Relaxed surfaces of BaAu2Cd5 (Immm)

Miller indices refer to the conventional cell with roughly a = 4.4 Å, b = 8.4 Å, c = 10.8 Å. A slab's termination, or an adsorbate's site, needn't be the most stable one. Unless it was free, the lattice is the bulk crystal's, which may come from another functional.

A (103) slab (8 Au, 4 Ba and 20 Cd atoms), relaxed in r2SCAN:
32
Lattice="8.2288 0 0 -4.1144 8.5735 0 0 0 25.452" pbc="T T F"
Au 4.114 1.622 8.215
Cd 2.611 4.056 8.515
Cd 5.618 4.056 8.515
Cd 4.114 6.959 8.471
Ba 0 6.806 8.552
Cd 1.46 0.991 8.673
Cd 6.769 0.991 8.673
Au 0 3.482 9.149
Au 4.114 5.185 10.708
Cd -2.6 7.617 11.227
Cd 2.6 7.617 11.227
Cd 0 1.771 11.363
Ba 4.114 1.755 11.409
Cd -1.506 4.486 11.505
Cd 1.506 4.486 11.505
Au 0 6.978 11.894
Au 0 0.06 13.558
Cd 1.506 2.552 13.947
Cd 6.723 2.552 13.947
Ba 4.114 5.283 14.043
Cd 0 5.267 14.089
Cd -1.515 7.993 14.225
Cd 1.515 7.993 14.225
Au 4.114 1.852 14.744
Au 0 3.555 16.303
Cd -1.46 6.046 16.779
Cd 1.46 6.046 16.779
Ba 0 0.231 16.9
Cd 2.611 2.981 16.937
Cd 5.618 2.981 16.937
Cd 4.114 0.078 16.981
Au 4.114 5.416 17.237

A (112) slab (16 Au, 8 Ba and 40 Cd atoms), relaxed in r2SCAN:
64
Lattice="9.5096 0 0 3.8405 13.1002 0 0 0 28.5793" pbc="T T F"
Cd 7.961 2.817 8.095
Cd 4.804 3.02 8.052
Cd 1.626 3.276 8.134
Cd 0.326 0.789 9.127
Cd 7.009 7.373 9.411
Au 3.194 1.316 9.516
Ba 3.319 6.263 9.543
Ba 10.038 12.829 9.516
Au 6.427 4.675 9.615
Cd 9.312 5.021 9.767
Au 9.792 7.682 9.818
Au 3.584 11.297 9.839
Cd 6.358 11.808 9.928
Cd 8.309 9.754 10.797
Cd 5.171 9.207 11.003
Cd 11.364 9.619 11.132
Cd 7.964 2.702 11.201
Cd 1.577 2.808 11.256
Cd 4.695 3.164 11.26
Cd 3.409 0.63 12.393
Au 6.281 1.076 12.622
Cd 10.125 7.176 12.556
Au 3.487 7.669 12.619
Ba 6.499 6.099 12.694
Au 6.738 10.999 12.738
Au 9.531 4.5 12.793
Ba 13.152 12.628 12.765
Cd 9.601 11.5 13.048
Cd 2.936 4.971 13.068
Cd 8.32 9.029 14.195
Cd 1.609 2.497 14.288
Cd 4.705 2.657 14.32
Cd 11.429 9.328 14.26
Cd 5.015 9.488 14.291
Cd 7.814 2.955 14.385
Cd 6.534 0.484 15.531
Cd 3.689 7.013 15.511
Au 9.397 0.985 15.842
Au 6.603 7.484 15.786
Ba 6.823 12.457 15.815
Ba 9.636 5.885 15.885
Au 3.137 4.315 15.96
Cd 6.01 4.808 16.024
Au 9.854 10.908 15.957
Cd 12.726 11.354 16.186
Cd 11.439 8.82 17.319
Cd 5.047 9.176 17.323
Cd 4.77 2.365 17.447
Cd 8.171 9.282 17.378
Cd 1.454 2.777 17.576
Cd 7.825 2.23 17.783
Cd 0.267 0.176 18.651
Au 3.04 0.687 18.74
Au 6.343 4.303 18.761
Cd 6.822 6.963 18.812
Ba 3.306 5.721 19.036
Au 9.708 7.309 18.964
Au 3.431 10.668 19.063
Ba 9.937 12.256 19.063
Cd 9.125 4.611 19.168
Cd 6.299 11.195 19.452
Cd 4.999 8.708 20.445
Cd 11.33 8.964 20.527
Cd 8.174 9.167 20.485

A (121) slab (8 Au, 4 Ba and 20 Cd atoms), relaxed in r2SCAN:
32
Lattice="7.1371 0 0 -0.3734 9.5023 0 0 0 26.1368" pbc="T T F"
Cd 4.541 6.671 8.152
Au 3.949 9.456 8.327
Cd 1.761 7.782 8.352
Cd 1.998 1.561 8.616
Ba 5.686 3.058 8.672
Cd 2.159 4.667 8.76
Au -0.186 6.161 9.429
Cd 6.442 9.093 9.431
Au 3.112 3.099 10.893
Cd 3.706 0.238 11.023
Cd 0.967 1.406 11.593
Cd 0.597 4.503 11.553
Cd 0.946 7.771 11.629
Ba 4.379 6.14 11.653
Cd 5.404 2.608 12.394
Au 5.674 9.208 12.391
Cd 2.326 3.204 13.743
Au 1.683 6.106 13.746
Cd 6.764 4.406 14.544
Cd 6.411 7.543 14.507
Ba 2.978 9.174 14.483
Cd -0.004 1.309 14.584
Cd 4.025 5.574 15.114
Au 4.619 2.713 15.244
Cd 0.915 6.221 16.705
Au 0.407 9.153 16.708
Cd 5.572 1.145 17.377
Ba 2.045 2.754 17.464
Cd 5.733 4.251 17.521
Au 3.409 5.858 17.809
Cd 5.596 7.532 17.785
Cd 2.816 8.643 17.984

A (100) slab (10 Au, 5 Ba and 25 Cd atoms), relaxed in r2SCAN:
40
Lattice="8.2288 0 0 0 10.784 0 0 0 24.6875" pbc="T T F"
Cd 4.114 0 7.815
Ba 0 0 7.909
Cd 1.531 3.842 7.973
Cd 6.698 3.842 7.973
Cd 1.531 6.942 7.973
Cd 6.698 6.942 7.973
Au 4.114 2.776 8.07
Au 4.114 8.008 8.07
Au 0 2.568 10.086
Ba 4.114 5.392 10.126
Au 0 8.216 10.086
Cd 2.571 1.548 10.159
Cd 5.658 1.548 10.159
Cd 2.571 9.236 10.159
Cd 5.658 9.236 10.159
Cd 0 5.392 10.268
Ba 0 0 12.344
Cd 4.114 0 12.344
Au 4.114 2.777 12.344
Cd 1.53 3.757 12.344
Cd 6.699 3.757 12.344
Cd 1.53 7.027 12.344
Cd 6.699 7.027 12.344
Au 4.114 8.007 12.344
Cd 0 5.392 14.42
Cd 2.571 1.548 14.528
Cd 5.658 1.548 14.528
Cd 2.571 9.236 14.528
Cd 5.658 9.236 14.528
Au 0 2.568 14.601
Ba 4.114 5.392 14.562
Au 0 8.216 14.601
Au 4.114 2.776 16.617
Au 4.114 8.008 16.617
Cd 1.531 3.842 16.715
Cd 6.698 3.842 16.715
Cd 1.531 6.942 16.715
Cd 6.698 6.942 16.715
Ba 0 0 16.779
Cd 4.114 0 16.872
